Relaxed point defects in Bi3AsTe3 (P21/m)

Each is one defect in a periodic cell, named by the atoms that it adds and removes. Nearby atoms may have rearranged, and its site needn't be the most stable one. Unless it was free, the lattice is the bulk crystal's, which may come from another functional.

Ge in place of one Bi atom (As8Bi23GeTe24, atomic moments summing to 0.6 μB), relaxed in r2SCAN+rVV10:
56
Lattice="8.8095 -8.6701 0.1616 -8.8095 -8.6701 -0.1616 0.3536 -8.6701 -12.2449" pbc="T T T"
Te -7.412 -16.255 -10.854
Bi -0.912 -22.767 -10.825
Te -3.138 -20.594 -10.754
Bi -0.907 -18.427 -10.781
Bi -0.91 -14.087 -10.782
Te -3.138 -11.918 -10.755
Bi -0.912 -9.745 -10.822
Te 1.365 -20.536 -10.686
Te 1.409 -16.255 -10.7
Te 1.363 -11.981 -10.686
Te 5.671 -16.255 -10.576
Te -3.255 -16.257 -10.187
Ge -2.253 -16.254 -7.764
Te -5.374 -14.081 -7.839
Bi -2.759 -11.984 -7.819
Bi 1.432 -20.604 -7.653
Bi 1.513 -16.256 -7.734
As -0.881 -14.154 -7.651
Bi 1.433 -11.907 -7.654
Bi 6.052 -11.856 -7.655
As -0.922 -9.779 -7.67
Te 3.436 -9.76 -7.679
Bi 1.395 -7.584 -7.705
Te 3.511 -18.45 -7.575
As -0.881 -18.354 -7.648
Bi 6.062 -16.257 -7.632
Te 3.513 -14.062 -7.573
As 7.886 -14.062 -7.508
Te -3.244 -16.255 -5.126
Bi -0.624 -18.377 -4.715
Bi -0.624 -14.133 -4.718
As -7.602 -11.916 -4.749
Bi -0.647 -9.761 -4.739
Bi -0.647 -5.409 -4.739
As 1.239 -16.255 -4.573
Bi -5.322 -14.028 -4.567
As 1.208 -11.923 -4.588
As 1.191 -7.585 -4.608
Te -3.2 -11.922 -4.453
Bi -5.238 -9.755 -4.434
Bi 3.488 -9.812 -4.406
Te -3.186 -7.584 -4.432
Bi 3.571 -14.085 -4.273
Te 5.609 -11.917 -4.289
Bi 1.108 -7.585 -1.652
Bi 1.12 -16.254 -1.606
Te -1.266 -14.092 -1.621
Bi 1.106 -11.905 -1.604
Te -1.268 -9.736 -1.589
Te -1.271 -5.437 -1.587
Bi 1.104 -3.265 -1.604
Te -5.495 -9.764 -1.471
Te 7.546 -9.747 -1.458
Te 3.346 -9.735 -1.441
Te 3.347 -5.434 -1.441
Te 3.317 -14.08 -1.308

Ge in place of one Bi atom (As8Bi23GeTe24, charge +3), loosely relaxed in HSE06:
56
Lattice="8.8095 -8.6701 0.1616 -8.8095 -8.6701 -0.1616 0.3536 -8.6701 -12.2449" pbc="T T T"
Te -3.261 -20.549 -10.828
Te 1.378 -20.459 -10.766
Te -7.419 -16.197 -10.766
Te -3.144 -16.163 -10.836
Te -3.089 -11.934 -10.846
Bi -1.228 -22.715 -10.694
Te 1.344 -16.318 -10.695
Te 5.59 -16.241 -10.655
Bi -0.805 -14.088 -10.654
Te 1.364 -11.844 -10.688
Bi -1.157 -18.3 -10.627
Bi -1.087 -9.821 -10.628
Te -5.952 -13.956 -10.077
As -1.022 -18.457 -7.757
Bi -2.832 -16.224 -7.758
As -0.971 -14.106 -7.796
Bi -2.801 -11.928 -7.751
As -0.992 -9.701 -7.759
Te 3.375 -18.506 -7.658
As 7.772 -14.041 -7.663
Bi 5.931 -16.218 -7.638
Te 3.368 -14.095 -7.647
Bi 5.877 -11.958 -7.635
Te 3.231 -9.563 -7.613
Bi 1.173 -20.525 -7.474
Bi 1.438 -11.869 -7.464
Bi 1.414 -16.308 -7.43
Ge 1.065 -7.939 -7.292
As -7.583 -11.949 -4.814
As 1.217 -7.637 -4.713
Te -3.135 -16.253 -4.625
As 1.283 -16.284 -4.568
Te -3.158 -11.961 -4.622
As 1.275 -11.909 -4.595
Te -3.18 -7.618 -4.606
Bi -0.617 -18.393 -4.456
Bi -0.554 -14.102 -4.519
Bi -0.627 -9.791 -4.452
Bi -0.617 -5.465 -4.525
Bi -5.27 -14.102 -4.371
Te 5.632 -11.911 -4.449
Bi -5.237 -9.786 -4.403
Bi 3.615 -14.097 -4.274
Bi 3.579 -9.733 -4.259
Te -0.968 -14.105 -1.668
Te -1.084 -5.433 -1.661
Te -1.029 -9.851 -1.591
Bi 1.358 -11.953 -1.522
Te -5.351 -9.803 -1.499
Bi 1.346 -16.221 -1.378
Te 7.787 -9.69 -1.436
Bi 1.171 -7.651 -1.412
Te 3.434 -5.435 -1.396
Bi 1.169 -3.225 -1.393
Te 3.546 -14.087 -1.332
Te 3.465 -9.732 -1.347

Ge in place of one Bi atom (As8Bi23GeTe24, charge +2, atomic moments summing to 0.6 μB), relaxed in HSE06:
56
Lattice="8.8095 -8.6701 0.1616 -8.8095 -8.6701 -0.1616 0.3536 -8.6701 -12.2449" pbc="T T T"
Te -2.89 -16.234 -10.906
Te -2.813 -11.807 -10.89
Te -2.881 -20.609 -10.83
Te 1.573 -20.607 -10.709
Te 5.825 -16.257 -10.739
Te 1.725 -16.223 -10.68
Te 1.614 -11.888 -10.716
Bi -0.747 -18.45 -10.631
Bi -0.681 -14.065 -10.635
Bi -0.761 -9.719 -10.562
Bi -0.804 -22.743 -10.543
Te -7.089 -16.098 -9.766
Te -5.365 -14.141 -8.173
Bi -3.248 -16.32 -7.981
Bi -3.332 -11.946 -7.944
Te 3.53 -9.798 -7.888
Te 3.437 -18.486 -7.761
As -0.882 -18.408 -7.781
Bi 5.463 -16.266 -7.823
As -0.887 -14.066 -7.786
Bi 0.876 -16.236 -7.708
Te 3.463 -14.035 -7.722
Bi 5.523 -11.899 -7.681
As -1.004 -9.704 -7.736
Bi 0.929 -20.648 -7.498
As 7.776 -14.158 -7.539
Bi 0.957 -11.884 -7.509
Ge 0.295 -7.577 -7.445
As 1.149 -7.59 -5.088
As -7.616 -11.933 -4.832
Te -3.223 -16.253 -4.704
Te -3.203 -11.952 -4.706
As 1.198 -11.916 -4.67
Te -3.201 -7.592 -4.68
As 1.253 -16.256 -4.498
Bi -5.279 -14.089 -4.5
Bi -5.242 -9.76 -4.494
Bi -0.649 -9.768 -4.517
Bi -0.646 -5.421 -4.499
Bi -0.64 -18.422 -4.444
Bi -0.646 -14.085 -4.436
Te 5.61 -11.898 -4.447
Bi 3.544 -9.769 -4.372
Bi 3.574 -14.093 -4.318
Bi 1.253 -16.259 -1.652
Te -1.088 -14.092 -1.609
Te -5.377 -9.754 -1.584
Te -1.075 -9.723 -1.645
Te -1.082 -5.449 -1.633
Te 7.719 -9.76 -1.453
Te 3.42 -9.745 -1.454
Te 3.432 -5.424 -1.469
Te 3.425 -14.105 -1.397
Bi 1.229 -11.928 -1.412
Bi 1.176 -7.605 -1.392
Bi 1.212 -3.241 -1.41

Ge in place of one Bi atom (As8Bi23GeTe24, charge +1), relaxed in HSE06:
56
Lattice="8.8095 -8.6701 0.1616 -8.8095 -8.6701 -0.1616 0.3536 -8.6701 -12.2449" pbc="T T T"
Te -2.983 -16.255 -10.903
Te -2.943 -20.636 -10.808
Te -2.939 -11.877 -10.805
Bi -0.813 -18.452 -10.655
Te 1.645 -16.259 -10.687
Te 5.783 -16.256 -10.723
Bi -0.811 -14.059 -10.655
Te 1.491 -20.606 -10.638
Te 1.492 -11.906 -10.638
Bi -0.813 -22.786 -10.548
Bi -0.813 -9.724 -10.548
Te -7.243 -16.255 -9.945
Bi -3.276 -16.255 -7.991
Te -5.32 -14.073 -7.948
As -0.894 -18.421 -7.779
Bi 0.887 -16.256 -7.764
Bi 5.49 -16.255 -7.806
As -0.894 -14.093 -7.779
Bi -3.303 -11.968 -7.848
Te 3.487 -9.766 -7.788
Bi 0.965 -20.636 -7.669
Bi 0.964 -11.875 -7.67
Bi 5.504 -11.873 -7.689
As -1.01 -9.68 -7.689
Te 3.458 -18.472 -7.626
Te 3.455 -14.041 -7.628
As 7.799 -14.16 -7.527
Ge 0.329 -7.585 -7.519
As 1.201 -7.586 -5.119
Te -3.195 -16.259 -4.679
As -7.562 -11.921 -4.725
Te -3.172 -11.953 -4.576
As 1.245 -11.921 -4.564
Te -3.163 -7.586 -4.63
Bi -5.245 -14.091 -4.545
Bi -0.601 -9.756 -4.548
Bi -0.6 -5.415 -4.548
Bi -0.605 -18.416 -4.434
As 1.286 -16.257 -4.414
Bi -0.606 -14.097 -4.434
Te 5.636 -11.891 -4.418
Bi -5.201 -9.76 -4.439
Bi 3.562 -9.755 -4.385
Bi 3.607 -14.084 -4.279
Te -1.104 -9.729 -1.662
Te -1.105 -5.441 -1.663
Bi 1.252 -16.257 -1.577
Te -1.086 -14.09 -1.592
Bi 1.231 -11.903 -1.553
Bi 1.231 -3.268 -1.553
Te -5.391 -9.769 -1.518
Te 3.417 -14.074 -1.356
Te 7.724 -9.753 -1.432
Te 3.392 -9.722 -1.45
Bi 1.154 -7.586 -1.43
Te 3.393 -5.452 -1.447

Ge in place of one Bi atom (As8Bi23GeTe24, charge -1), relaxed in HSE06:
56
Lattice="8.8095 -8.6701 0.1616 -8.8095 -8.6701 -0.1616 0.3536 -8.6701 -12.2449" pbc="T T T"
Bi -0.819 -22.774 -10.852
Bi -0.839 -18.43 -10.871
Bi -0.839 -14.084 -10.869
Bi -0.823 -9.741 -10.852
Te -3.042 -20.58 -10.705
Te 1.456 -20.608 -10.698
Te -7.39 -16.263 -10.731
Te -3.028 -16.257 -10.707
Te 1.458 -16.257 -10.691
Te -3.043 -11.937 -10.705
Te 1.454 -11.905 -10.698
Te 5.759 -16.255 -10.536
Bi 1.473 -20.682 -7.797
Bi -2.72 -16.258 -7.795
Bi 1.462 -16.257 -7.806
Te -5.433 -14.251 -7.758
Bi -2.756 -11.925 -7.8
Bi 1.474 -11.833 -7.796
Ge 1.479 -7.587 -7.832
Te 3.473 -18.451 -7.565
As -0.884 -18.42 -7.608
Bi 6.082 -16.258 -7.648
As -0.884 -14.095 -7.609
Te 3.475 -14.064 -7.566
Bi 6.054 -11.917 -7.637
As -0.905 -9.784 -7.623
Te 3.377 -9.593 -7.599
As 7.902 -14.06 -7.46
Bi -0.645 -18.418 -4.776
Bi -0.648 -14.095 -4.774
Bi -0.659 -9.753 -4.805
Bi -0.657 -5.422 -4.805
As -7.652 -11.923 -4.725
As 1.156 -11.921 -4.564
As 1.148 -7.587 -4.606
As 1.16 -16.256 -4.506
Bi -5.26 -14.1 -4.474
Te -3.235 -16.256 -4.359
Te -3.24 -11.933 -4.363
Bi -5.245 -9.751 -4.421
Te -3.227 -7.584 -4.351
Bi 3.564 -14.089 -4.26
Bi 3.55 -9.742 -4.312
Te 5.573 -11.908 -4.201
Bi 1.055 -11.915 -1.682
Bi 1.027 -7.587 -1.732
Bi 1.057 -3.257 -1.681
Bi 1.057 -16.256 -1.607
Te -1.3 -9.767 -1.563
Te -1.294 -5.409 -1.561
Te -1.279 -14.103 -1.544
Te -5.561 -9.767 -1.514
Te 3.248 -14.075 -1.352
Te 3.222 -9.741 -1.393
Te 7.53 -9.741 -1.384
Te 3.223 -5.431 -1.394

Ge in place of one Bi atom (As8Bi23GeTe24, atomic moments summing to 0.6 μB), relaxed in HSE06:
56
Lattice="8.8095 -8.6701 0.1616 -8.8095 -8.6701 -0.1616 0.3536 -8.6701 -12.2449" pbc="T T T"
Bi -0.864 -18.429 -10.866
Bi -0.863 -14.083 -10.867
Bi -0.847 -22.778 -10.844
Bi -0.846 -9.736 -10.844
Te -3.073 -20.578 -10.677
Te 1.415 -20.605 -10.7
Te -7.418 -16.257 -10.72
Te -3.066 -16.254 -10.673
Te 1.424 -16.255 -10.701
Te -3.072 -11.934 -10.678
Te 1.416 -11.908 -10.699
Te 5.731 -16.257 -10.533
Bi 1.482 -20.682 -7.793
Bi -2.711 -16.257 -7.772
Bi 1.46 -16.257 -7.811
Te -5.434 -14.259 -7.805
Bi -2.749 -11.918 -7.782
Bi 1.483 -11.832 -7.792
Ge 1.503 -7.586 -7.81
Te 3.464 -18.453 -7.569
As -0.893 -18.421 -7.621
Bi 6.08 -16.258 -7.642
As -0.893 -14.095 -7.622
Te 3.464 -14.064 -7.568
Bi 6.06 -11.926 -7.619
As -0.914 -9.777 -7.632
Te 3.375 -9.585 -7.641
As 7.894 -14.068 -7.469
Bi -0.628 -18.414 -4.769
Bi -0.629 -14.1 -4.769
Bi -0.649 -9.751 -4.803
Bi -0.649 -5.422 -4.803
As -7.638 -11.921 -4.724
As 1.171 -11.921 -4.563
As 1.159 -7.587 -4.646
As 1.181 -16.256 -4.503
Bi -5.239 -14.097 -4.519
Bi -5.231 -9.756 -4.429
Bi 3.57 -9.747 -4.356
Te -3.222 -16.257 -4.311
Bi 3.579 -14.087 -4.267
Te -3.222 -11.935 -4.307
Te -3.21 -7.586 -4.329
Te 5.588 -11.906 -4.146
Bi 1.058 -7.587 -1.759
Bi 1.069 -11.911 -1.681
Bi 1.069 -3.263 -1.68
Bi 1.068 -16.256 -1.602
Te -1.274 -14.1 -1.551
Te -1.29 -9.76 -1.569
Te -1.289 -5.416 -1.568
Te -5.56 -9.773 -1.516
Te 3.251 -14.072 -1.353
Te 3.233 -9.731 -1.429
Te 7.537 -9.746 -1.39
Te 3.234 -5.443 -1.429

Mo in place of one Bi atom (As8Bi23MoTe24, charge +3), loosely relaxed in r2SCAN+rVV10:
56
Lattice="8.8095 -8.6701 0.1616 -8.8095 -8.6701 -0.1616 0.3536 -8.6701 -12.2449" pbc="T T T"
Te -3.059 -11.911 -10.852
Bi -0.797 -22.749 -10.825
Te -3.058 -20.603 -10.848
Bi -0.823 -18.422 -10.753
Te -3.082 -16.26 -10.805
Bi -0.824 -14.099 -10.751
Bi -0.797 -9.77 -10.823
Te 1.52 -20.58 -10.654
Te -7.287 -16.262 -10.734
Te 1.504 -16.262 -10.718
Te 5.772 -16.261 -10.677
Te 1.518 -11.939 -10.655
Bi -3.061 -16.26 -7.877
Bi 1.104 -16.26 -7.889
Bi -3.091 -11.908 -7.921
Bi 1.101 -20.584 -7.796
Bi 5.718 -16.26 -7.776
Bi 1.099 -11.936 -7.795
Bi 5.72 -11.941 -7.758
Bi 1.044 -7.59 -7.767
As -0.809 -18.394 -7.677
Te -5.22 -14.085 -7.693
As -0.809 -14.126 -7.675
Te 3.598 -18.421 -7.564
Te 3.598 -14.1 -7.566
As -0.824 -9.785 -7.628
As 7.987 -14.065 -7.466
Te 3.59 -9.769 -7.538
Bi -0.592 -18.384 -4.75
Bi -0.708 -9.887 -4.775
Bi -0.71 -5.289 -4.776
Bi -0.592 -14.133 -4.75
As -7.598 -11.907 -4.707
Bi -5.271 -14.118 -4.567
As 1.242 -16.258 -4.502
As 1.211 -11.938 -4.544
Bi -5.2 -9.723 -4.497
Bi 3.536 -9.729 -4.407
Te -3.219 -16.258 -4.295
Bi 3.609 -14.122 -4.337
Te -3.174 -11.92 -4.298
As 1.17 -7.585 -4.341
Te -3.168 -7.587 -4.198
Te 5.633 -11.92 -4.137
Mo 1.043 -7.586 -1.946
Bi 1.104 -16.257 -1.672
Bi 1.083 -11.977 -1.667
Bi 1.081 -3.194 -1.668
Te -1.265 -14.06 -1.572
Te -5.54 -9.803 -1.499
Te -0.952 -9.468 -1.546
Te -0.954 -5.708 -1.544
Te 7.542 -9.783 -1.408
Te 2.922 -9.453 -1.385
Te 2.927 -5.723 -1.38
Te 3.271 -14.041 -1.339

Mo in place of one Bi atom (As8Bi23MoTe24, charge +1, atomic moments summing to 1.9 μB), loosely relaxed in r2SCAN+rVV10:
56
Lattice="8.8095 -8.6701 0.1616 -8.8095 -8.6701 -0.1616 0.3536 -8.6701 -12.2449" pbc="T T T"
Te -3.157 -20.585 -10.802
Te -7.434 -16.262 -10.823
Te -3.172 -11.93 -10.808
Bi -0.928 -22.75 -10.696
Te 1.351 -20.537 -10.67
Bi -0.955 -18.382 -10.658
Te 1.391 -16.25 -10.673
Bi -0.97 -14.126 -10.669
Te 1.33 -11.987 -10.68
Bi -0.944 -9.758 -10.707
Te 5.645 -16.25 -10.628
Te -3.282 -16.272 -10.493
Bi -2.831 -11.944 -7.864
Mo -2.822 -16.227 -7.841
As -1.123 -14.37 -7.756
Te -5.271 -14.198 -7.829
As -1.12 -18.124 -7.746
Bi 5.99 -16.242 -7.689
Bi 5.982 -11.875 -7.7
As -0.935 -9.777 -7.747
Te 3.511 -9.674 -7.677
Bi 1.447 -20.677 -7.6
Te 3.46 -18.453 -7.588
Bi 1.343 -16.248 -7.631
As 7.881 -14.056 -7.581
Te 3.46 -14.049 -7.581
Bi 1.421 -11.831 -7.598
Bi 1.312 -7.58 -7.633
Te -3.214 -16.266 -5.073
As -7.564 -11.935 -4.757
Bi -0.616 -18.403 -4.591
As 1.255 -16.258 -4.57
Bi -0.616 -14.112 -4.572
Te -3.182 -11.936 -4.559
As 1.242 -11.911 -4.587
Bi -0.64 -9.755 -4.566
As 1.22 -7.585 -4.574
Bi -0.634 -5.416 -4.575
Bi -5.282 -14.068 -4.468
Te -3.172 -7.589 -4.546
Te 5.628 -11.914 -4.389
Bi -5.236 -9.759 -4.433
Bi 3.574 -14.088 -4.268
Bi 3.523 -9.79 -4.311
Te -1.174 -14.103 -1.674
Te -1.18 -9.76 -1.609
Te -1.19 -5.421 -1.614
Bi 1.203 -16.263 -1.534
Bi 1.193 -11.914 -1.526
Te -5.418 -9.773 -1.471
Te 7.632 -9.746 -1.515
Bi 1.159 -7.586 -1.545
Bi 1.182 -3.26 -1.533
Te 3.413 -9.743 -1.375
Te 3.41 -5.434 -1.372
Te 3.395 -14.082 -1.306

Mo in place of one Bi atom (As8Bi23MoTe24, charge -1, atomic moments summing to 1.9 μB), loosely relaxed in r2SCAN+rVV10:
56
Lattice="8.8095 -8.6701 0.1616 -8.8095 -8.6701 -0.1616 0.3536 -8.6701 -12.2449" pbc="T T T"
Bi -0.85 -22.78 -10.787
Te -3.118 -20.568 -10.765
Bi -0.877 -18.427 -10.774
Te -3.111 -16.26 -10.78
Bi -0.88 -14.087 -10.776
Te -3.122 -11.944 -10.77
Bi -0.854 -9.733 -10.788
Te 1.44 -20.601 -10.662
Te 1.479 -16.252 -10.734
Te 1.435 -11.909 -10.662
Te 5.684 -16.254 -10.617
Te -7.458 -16.258 -10.542
Bi -2.798 -11.843 -7.856
Bi -2.811 -16.256 -7.816
Bi 1.275 -16.258 -7.803
Bi 1.393 -20.634 -7.66
As -0.931 -18.436 -7.677
Bi 6.008 -16.259 -7.675
Te -5.561 -14.346 -7.748
As -0.931 -14.076 -7.679
Bi 6.012 -12.003 -7.69
Bi 1.396 -11.883 -7.66
As -0.811 -9.626 -7.673
Te 3.25 -9.502 -7.583
Mo 1.173 -7.588 -7.594
Te 3.429 -18.429 -7.547
As 7.999 -14.221 -7.511
Te 3.432 -14.089 -7.548
As 1.19 -7.588 -4.815
Bi -0.59 -18.424 -4.693
Bi -0.591 -14.089 -4.692
As -7.593 -11.945 -4.727
Bi -0.642 -9.748 -4.704
Bi -0.642 -5.428 -4.704
As 1.217 -11.898 -4.566
Te -3.177 -16.258 -4.49
As 1.241 -16.256 -4.48
Bi -5.254 -14.107 -4.519
Te -3.195 -11.946 -4.52
Bi -5.271 -9.759 -4.45
Te -3.225 -7.588 -4.481
Te 5.614 -11.898 -4.353
Bi 3.555 -9.738 -4.359
Bi 3.539 -14.086 -4.288
Bi 1.099 -7.586 -1.732
Bi 1.154 -16.255 -1.582
Te -1.192 -14.109 -1.598
Bi 1.17 -11.908 -1.592
Te -1.222 -9.748 -1.607
Te -1.224 -5.426 -1.609
Bi 1.167 -3.262 -1.593
Te -5.428 -9.767 -1.483
Te 3.327 -9.698 -1.374
Te 7.617 -9.732 -1.438
Te 3.323 -5.468 -1.373
Te 3.381 -14.075 -1.319

Mo in place of one Bi atom (As8Bi23MoTe24, atomic moments summing to 2.7 μB), relaxed in r2SCAN+rVV10:
56
Lattice="8.8095 -8.6701 0.1616 -8.8095 -8.6701 -0.1616 0.3536 -8.6701 -12.2449" pbc="T T T"
Bi -0.809 -22.771 -10.817
Te -3.051 -20.61 -10.841
Bi -0.85 -18.438 -10.794
Te -7.279 -16.259 -10.757
Te -3.067 -16.256 -10.848
Te 1.524 -16.255 -10.807
Bi -0.849 -14.077 -10.795
Te -3.049 -11.904 -10.84
Bi -0.807 -9.746 -10.816
Te 5.755 -16.26 -10.701
Te 1.51 -20.587 -10.646
Te 1.512 -11.929 -10.647
Bi -3.148 -16.259 -7.9
Bi 1.008 -16.259 -7.906
Bi -3.161 -11.916 -7.891
Bi 1.039 -20.593 -7.773
Bi 5.668 -16.259 -7.765
Te -5.247 -14.082 -7.77
Bi 1.039 -11.926 -7.773
Bi 1.017 -7.59 -7.753
As -0.849 -18.401 -7.665
As -0.849 -14.117 -7.664
Bi 5.648 -11.931 -7.729
Te 3.561 -18.42 -7.595
Te 3.561 -14.098 -7.598
As -0.843 -9.752 -7.635
Te 3.563 -9.767 -7.607
As 7.966 -14.097 -7.473
Bi -0.583 -18.402 -4.704
Bi -0.582 -14.115 -4.704
As -7.563 -11.91 -4.696
Bi -0.58 -9.745 -4.701
Bi -0.58 -5.43 -4.701
Te -3.161 -16.258 -4.472
As 1.266 -16.259 -4.526
As 1.247 -11.936 -4.534
Bi -5.198 -9.768 -4.456
Te -3.155 -7.59 -4.488
Bi -5.243 -14.128 -4.449
Te -3.173 -11.95 -4.434
Bi 3.611 -14.081 -4.296
Te 5.635 -11.898 -4.269
Bi 3.565 -9.718 -4.288
As 1.204 -7.588 -4.198
Bi 1.113 -16.259 -1.672
Bi 1.125 -11.907 -1.652
Bi 1.125 -3.271 -1.653
Te -1.232 -14.088 -1.59
Mo 0.979 -7.588 -1.583
Te -5.488 -9.767 -1.507
Te -1.064 -9.583 -1.544
Te -1.064 -5.593 -1.545
Te 7.58 -9.761 -1.428
Te 3.072 -9.531 -1.373
Te 3.071 -5.643 -1.372
Te 3.321 -14.083 -1.348

Mo in place of one Bi atom (As8Bi23MoTe24, charge +2, atomic moments summing to 1.1 μB), loosely relaxed in r2SCAN+rVV10:
56
Lattice="8.8095 -8.6701 0.1616 -8.8095 -8.6701 -0.1616 0.3536 -8.6701 -12.2449" pbc="T T T"
Te -3.147 -20.563 -10.82
Te -7.452 -16.254 -10.82
Te -3.153 -11.945 -10.83
Bi -0.956 -22.76 -10.683
Te 1.345 -20.538 -10.675
Bi -0.886 -18.421 -10.658
Te 1.421 -16.25 -10.676
Bi -0.902 -14.091 -10.668
Te 1.335 -11.983 -10.679
Bi -0.955 -9.75 -10.686
Te 5.636 -16.253 -10.621
Te -3.294 -16.267 -10.474
Mo -2.808 -16.248 -7.897
Bi -2.835 -11.956 -7.874
As -1.134 -18.107 -7.768
As -1.135 -14.401 -7.774
Te -5.31 -14.177 -7.844
As -0.955 -9.784 -7.751
Bi 5.974 -16.25 -7.671
Bi 5.976 -11.875 -7.706
Te 3.482 -9.682 -7.69
Bi 1.424 -20.676 -7.57
Te 3.458 -18.471 -7.583
Bi 1.363 -16.253 -7.608
As 7.856 -14.055 -7.587
Te 3.457 -14.042 -7.576
Bi 1.407 -11.838 -7.573
Bi 1.312 -7.584 -7.6
Te -3.199 -16.262 -5.142
As -7.561 -11.941 -4.737
Bi -0.612 -18.384 -4.567
As 1.276 -16.257 -4.571
Bi -0.616 -14.13 -4.561
Te -3.169 -11.937 -4.589
As 1.245 -11.905 -4.573
Bi -0.638 -9.762 -4.553
As 1.222 -7.585 -4.58
Bi -0.637 -5.411 -4.56
Bi -5.288 -14.065 -4.472
Te -3.177 -7.59 -4.535
Te 5.637 -11.903 -4.423
Bi -5.228 -9.762 -4.425
Bi 3.583 -14.083 -4.262
Bi 3.515 -9.784 -4.316
Te -1.177 -14.114 -1.688
Te -1.198 -9.753 -1.605
Te -1.198 -5.418 -1.61
Bi 1.218 -16.256 -1.512
Bi 1.187 -11.919 -1.529
Te -5.409 -9.777 -1.457
Te 7.634 -9.73 -1.529
Bi 1.155 -7.586 -1.535
Bi 1.186 -3.253 -1.531
Te 3.407 -9.749 -1.385
Te 3.408 -5.426 -1.38
Te 3.399 -14.066 -1.293

Mo in place of one Bi atom (As8Bi23MoTe24, charge +4, atomic moments summing to 0.6 μB), relaxed in r2SCAN+rVV10:
56
Lattice="8.8095 -8.6701 0.1616 -8.8095 -8.6701 -0.1616 0.3536 -8.6701 -12.2449" pbc="T T T"
Bi -0.757 -22.746 -10.804
Te -3.058 -20.625 -10.847
Te -3.09 -16.261 -10.806
Te -3.061 -11.893 -10.847
Bi -0.757 -9.775 -10.806
Te 1.537 -20.557 -10.662
Bi -0.828 -18.428 -10.746
Te -7.256 -16.263 -10.738
Te 1.484 -16.259 -10.711
Te 5.803 -16.262 -10.708
Bi -0.831 -14.092 -10.747
Te 1.535 -11.968 -10.664
Bi -3.035 -16.262 -7.894
Bi 1.084 -16.26 -7.875
Bi -3.076 -11.887 -7.945
Bi 1.113 -20.576 -7.809
Bi 5.744 -16.26 -7.814
Bi 5.733 -11.965 -7.782
Bi 1.114 -11.944 -7.811
Bi 1.068 -7.59 -7.778
As -0.825 -18.404 -7.68
Te -5.211 -14.077 -7.702
As -0.825 -14.116 -7.681
Te 3.611 -18.404 -7.561
Te 3.609 -14.118 -7.561
As -0.806 -9.787 -7.643
As 8.003 -14.063 -7.48
Te 3.596 -9.779 -7.541
Bi -0.602 -18.38 -4.794
Bi -0.603 -14.136 -4.794
Bi -0.725 -9.88 -4.801
Bi -0.723 -5.297 -4.8
As -7.61 -11.909 -4.719
Bi -5.257 -14.085 -4.616
As 1.198 -11.936 -4.557
As 1.242 -16.258 -4.499
Bi 3.551 -9.763 -4.454
Bi -5.196 -9.72 -4.542
Bi 3.613 -14.127 -4.382
As 1.057 -7.589 -4.378
Te -3.242 -16.26 -4.264
Te -3.211 -11.948 -4.245
Te 5.598 -11.899 -4.086
Te -3.212 -7.588 -4.084
Mo 0.821 -7.588 -2.005
Bi 1.177 -16.258 -1.668
Bi 1.128 -11.986 -1.698
Bi 1.129 -3.188 -1.697
Te -1.184 -14.054 -1.552
Te -5.511 -9.828 -1.506
Te -1.038 -9.484 -1.54
Te -1.037 -5.691 -1.541
Te 7.625 -9.796 -1.392
Te 2.827 -9.281 -1.358
Te 2.828 -5.896 -1.358
Te 3.296 -14.017 -1.348

Mo in place of one Bi atom (As8Bi23MoTe24, charge +4, atomic moments summing to 0.6 μB), relaxed in HSE06:
56
Lattice="8.8095 -8.6701 0.1616 -8.8095 -8.6701 -0.1616 0.3536 -8.6701 -12.2449" pbc="T T T"
Bi -0.761 -22.74 -10.82
Te -3.02 -20.606 -10.822
Bi -0.795 -18.418 -10.764
Te -3.048 -16.26 -10.788
Bi -0.798 -14.1 -10.763
Te -3.021 -11.911 -10.821
Bi -0.762 -9.778 -10.82
Te 1.52 -20.549 -10.656
Te -7.293 -16.259 -10.736
Te 1.481 -16.258 -10.708
Te 5.841 -16.259 -10.693
Te 1.517 -11.971 -10.658
Bi -3.093 -11.878 -7.95
Bi -3.067 -16.26 -7.91
Bi 1.091 -16.26 -7.892
Bi 1.094 -20.567 -7.833
Bi 5.715 -16.26 -7.817
Bi 1.092 -11.954 -7.834
Bi 5.716 -11.971 -7.79
Bi 1.046 -7.591 -7.791
As -0.786 -18.387 -7.662
Te -5.186 -14.071 -7.686
As -0.787 -14.134 -7.662
Te 3.643 -18.405 -7.575
Te 3.642 -14.115 -7.574
As -0.779 -9.802 -7.614
As 8.031 -14.048 -7.453
Te 3.622 -9.779 -7.525
Bi -0.594 -18.373 -4.798
Bi -0.595 -14.146 -4.798
Bi -0.72 -9.902 -4.79
Bi -0.719 -5.277 -4.79
As -7.619 -11.901 -4.69
Bi -5.236 -14.086 -4.62
As 1.226 -16.259 -4.489
As 1.19 -11.949 -4.529
Bi 3.573 -9.765 -4.459
Bi -5.18 -9.719 -4.529
Bi 3.629 -14.131 -4.368
As 1.052 -7.59 -4.39
Te -3.262 -16.261 -4.252
Te -3.231 -11.946 -4.25
Te -3.214 -7.589 -4.152
Te 5.58 -11.904 -4.09
Mo 0.768 -7.588 -2.039
Bi 1.154 -16.26 -1.677
Bi 1.116 -12.004 -1.702
Bi 1.117 -3.173 -1.702
Te -1.172 -14.015 -1.526
Te -5.549 -9.805 -1.544
Te -1.028 -9.492 -1.517
Te -1.03 -5.686 -1.518
Te 3.259 -14.044 -1.384
Te 7.639 -9.835 -1.364
Te 2.774 -9.207 -1.371
Te 2.776 -5.97 -1.369
